Relaxed structures: Cmc21 ZrGeTe4(010) on I-42d CuInS2(110)

2 cells of ZrGeTe4(010) on 2 of CuInS2(110), with [100] along [1-10]; the film is strained by +0.1% and −2.7% in the plane and +1.3% along its normal. The learned potential PET-MAD placed the film on the substrate, for up to three pairs of terminations. DFT then relaxed up to 6 Å on each side of the interface, with the rest of the substrate held and the rest of the film rigid, and the same atoms of each slab alone.

The interface (24 Cu, 12 Ge, 24 In, 48 S, 48 Te and 12 Zr atoms), relaxed in r2SCAN+rVV10:
168
Lattice="4.4591 6.3681 0 -9.0945 6.3681 0 0 0 61.44" pbc="T T F"
S 1.046 3.769 6.909
S -1.272 10.137 6.909
S -1.075 0.843 7.033
S -3.393 7.211 7.033
In -5.427 5.997 7.641
In 1.35 5.997 7.641
Cu -0.854 2.984 7.709
Cu -3.172 9.352 7.709
Cu -4.719 3.312 8.891
Cu 2.058 3.312 8.891
S -2.435 3.916 8.978
S -4.753 10.284 8.978
In -9.027 6.399 9.058
In -2.251 6.399 9.058
S -6.765 7.344 9.198
S 0.012 7.344 9.198
S -5.639 4.064 10.884
S 1.138 4.064 10.884
In -1.183 3.179 10.993
Cu -5.688 6.367 10.993
Cu 1.089 6.367 10.993
In -3.501 9.547 10.993
S -3.504 7.072 11.118
S 3.273 7.072 11.118
S -6.908 7.072 12.83
S -0.131 7.072 12.83
Cu 0 0 12.943
In -4.547 3.184 12.943
In 2.229 3.184 12.943
Cu -2.318 6.368 12.943
S -2.231 4.072 13.055
S -4.549 10.441 13.055
S -1.072 0.888 14.773
S -3.39 7.256 14.773
Cu -1.159 3.184 14.886
In -5.706 6.368 14.886
In 1.071 6.368 14.886
Cu -3.477 9.552 14.886
S 1.028 3.888 14.999
S -1.29 10.256 14.999
S -2.36 3.888 16.717
S -4.678 10.256 16.717
In 0 0 16.829
Cu -4.547 3.184 16.829
Cu 2.23 3.184 16.829
In -2.318 6.368 16.829
S -6.778 7.256 16.942
S -0.001 7.257 16.942
S -5.619 4.072 18.66
S 1.157 4.073 18.66
In -1.159 3.184 18.773
Cu -5.706 6.368 18.773
Cu 1.071 6.368 18.773
In -3.477 9.552 18.773
S -3.519 7.072 18.886
S 3.257 7.072 18.886
S -6.908 7.072 20.604
S -0.131 7.072 20.604
Cu 0 0 20.716
In -4.547 3.184 20.716
In 2.23 3.184 20.716
Cu -2.318 6.368 20.716
S -2.231 4.072 20.829
S -4.549 10.441 20.829
S -1.072 0.888 22.547
S -3.39 7.256 22.547
Cu -1.159 3.184 22.66
In -5.706 6.368 22.66
In 1.071 6.368 22.66
Cu -3.477 9.552 22.66
S 1.028 3.888 22.773
S -1.29 10.256 22.773
S -2.358 3.889 24.485
S -4.666 10.244 24.489
Cu -4.549 3.193 24.625
In -2.329 6.371 24.603
Cu -6.847 9.545 24.587
In -4.643 12.719 24.598
S -6.791 7.253 24.721
S -0.008 7.257 24.727
S -5.655 4.144 26.41
S 1.213 4.126 26.404
In -1.062 3.206 26.507
S -3.6 7.085 26.624
S 3.205 7.097 26.62
In -3.491 9.575 26.586
Cu 0.975 6.431 26.696
Cu -5.839 6.452 26.674
Cu -2.067 6.145 27.921
In 0.155 9.177 27.944
Cu -8.885 6.303 28.13
In -6.717 9.361 28.299
S -2.249 4.005 28.548
S -0.133 6.911 28.62
S -6.837 6.992 28.617
S -4.53 10.456 28.622
Te -1.296 1.018 30.573
Te 0.89 4.247 30.584
Te -8.472 6.029 31.979
Te -6.276 9.225 32.001
Te -2.484 4.207 32.266
Te -0.241 7.41 32.269
Zr 0.013 2.43 32.825
Zr 2.279 5.661 32.826
Ge -1.679 6.03 34.049
Te -5.229 6.142 33.95
Te -3 9.323 33.951
Ge -3.894 2.835 34.066
Ge -7.342 7.605 34.76
Ge -5.107 10.795 34.76
Te -1.792 1.36 34.897
Te 0.426 4.552 34.852
Zr -5.636 4.056 36.013
Zr -3.408 7.24 36.013
Te -8.132 5.789 36.539
Te -5.903 8.973 36.539
Te -2.831 4.464 36.891
Te -0.601 7.648 36.891
Te -4.794 5.844 38.227
Te -2.565 9.028 38.227
Te -0.241 2.668 38.832
Te 1.988 5.852 38.832
Te -7.383 7.637 40.166
Te -5.153 10.822 40.166
Te -3.581 2.615 40.521
Te -1.352 5.799 40.521
Zr -1.093 0.883 41.045
Zr 1.137 4.068 41.045
Te -6.337 4.541 42.183
Te -4.107 7.725 42.183
Ge -2.784 4.421 42.308
Ge -0.555 7.605 42.308
Ge -8.451 6.001 42.987
Ge -6.222 9.185 42.987
Te -0.671 2.954 43.112
Te 1.558 6.138 43.112
Zr -4.526 5.656 44.249
Zr -2.296 8.84 44.249
Te -7.018 7.381 44.774
Te -4.788 10.566 44.774
Te -3.946 2.872 45.127
Te -1.716 6.056 45.127
Te -5.909 4.252 46.462
Te -3.679 7.436 46.462
Te -1.356 1.076 47.068
Te 0.873 4.26 47.068
Te -8.498 6.045 48.402
Te -6.268 9.229 48.402
Te -2.467 4.207 48.757
Te -0.237 7.391 48.757
Zr 0.022 2.476 49.28
Zr 2.252 5.66 49.28
Te -5.237 6.152 50.388
Te -3.007 9.337 50.388
Ge -3.911 2.847 50.523
Ge -1.682 6.031 50.523
Ge -7.342 7.623 51.213
Ge -5.112 10.807 51.213
Te -1.805 1.38 51.334
Te 0.425 4.564 51.334
Zr -5.635 4.057 52.447
Zr -3.406 7.241 52.447
Te -8.156 5.819 53
Te -5.926 9.003 53
Te -2.829 4.461 53.357
Te -0.599 7.645 53.357
Te -4.83 5.87 54.601
Te -2.6 9.054 54.601

The strained slab of Cmc21 ZrGeTe4(010) alone (12 Ge, 48 Te and 12 Zr atoms), relaxed in r2SCAN+rVV10:
72
Lattice="4.4591 6.3681 0 -9.0945 6.3681 0 0 0 38.4" pbc="T T F"
Te -1.391 1.069 7.212
Te 0.839 4.253 7.212
Te -8.497 6.043 8.464
Te -6.268 9.227 8.464
Te -2.477 4.204 8.829
Te -0.247 7.388 8.829
Zr 0.025 2.449 9.395
Zr 2.255 5.633 9.395
Te -5.225 6.13 10.503
Te -2.995 9.314 10.503
Ge -3.902 2.83 10.619
Ge -1.673 6.014 10.619
Ge -7.332 7.595 11.307
Ge -5.102 10.779 11.307
Te -1.805 1.359 11.451
Te 0.425 4.544 11.451
Zr -5.637 4.047 12.563
Zr -3.407 7.231 12.563
Te -8.129 5.779 13.089
Te -5.899 8.963 13.089
Te -2.827 4.453 13.441
Te -0.598 7.638 13.441
Te -4.79 5.833 14.777
Te -2.561 9.017 14.777
Te -0.238 2.657 15.382
Te 1.992 5.841 15.382
Te -7.379 7.627 16.716
Te -5.149 10.811 16.716
Te -3.578 2.604 17.071
Te -1.348 5.788 17.071
Zr -1.089 0.873 17.595
Zr 1.141 4.057 17.595
Te -6.333 4.53 18.733
Te -4.103 7.714 18.733
Ge -2.781 4.41 18.858
Ge -0.551 7.595 18.858
Ge -8.447 5.99 19.537
Ge -6.218 9.174 19.537
Te -0.668 2.943 19.663
Te 1.562 6.127 19.663
Zr -4.522 5.645 20.8
Zr -2.292 8.829 20.8
Te -7.014 7.371 21.325
Te -4.784 10.555 21.325
Te -3.942 2.861 21.677
Te -1.712 6.045 21.677
Te -5.905 4.241 23.012
Te -3.675 7.425 23.012
Te -1.352 1.065 23.618
Te 0.877 4.249 23.618
Te -8.494 6.035 24.952
Te -6.264 9.219 24.952
Te -2.463 4.196 25.307
Te -0.233 7.38 25.307
Zr 0.026 2.465 25.831
Zr 2.255 5.649 25.831
Te -5.233 6.142 26.938
Te -3.003 9.326 26.938
Ge -3.907 2.836 27.073
Ge -1.678 6.02 27.073
Ge -7.338 7.613 27.763
Ge -5.108 10.797 27.763
Te -1.801 1.369 27.884
Te 0.428 4.553 27.884
Zr -5.631 4.046 28.997
Zr -3.402 7.231 28.997
Te -8.152 5.808 29.55
Te -5.922 8.992 29.55
Te -2.825 4.45 29.907
Te -0.596 7.634 29.907
Te -4.826 5.859 31.151
Te -2.597 9.043 31.151
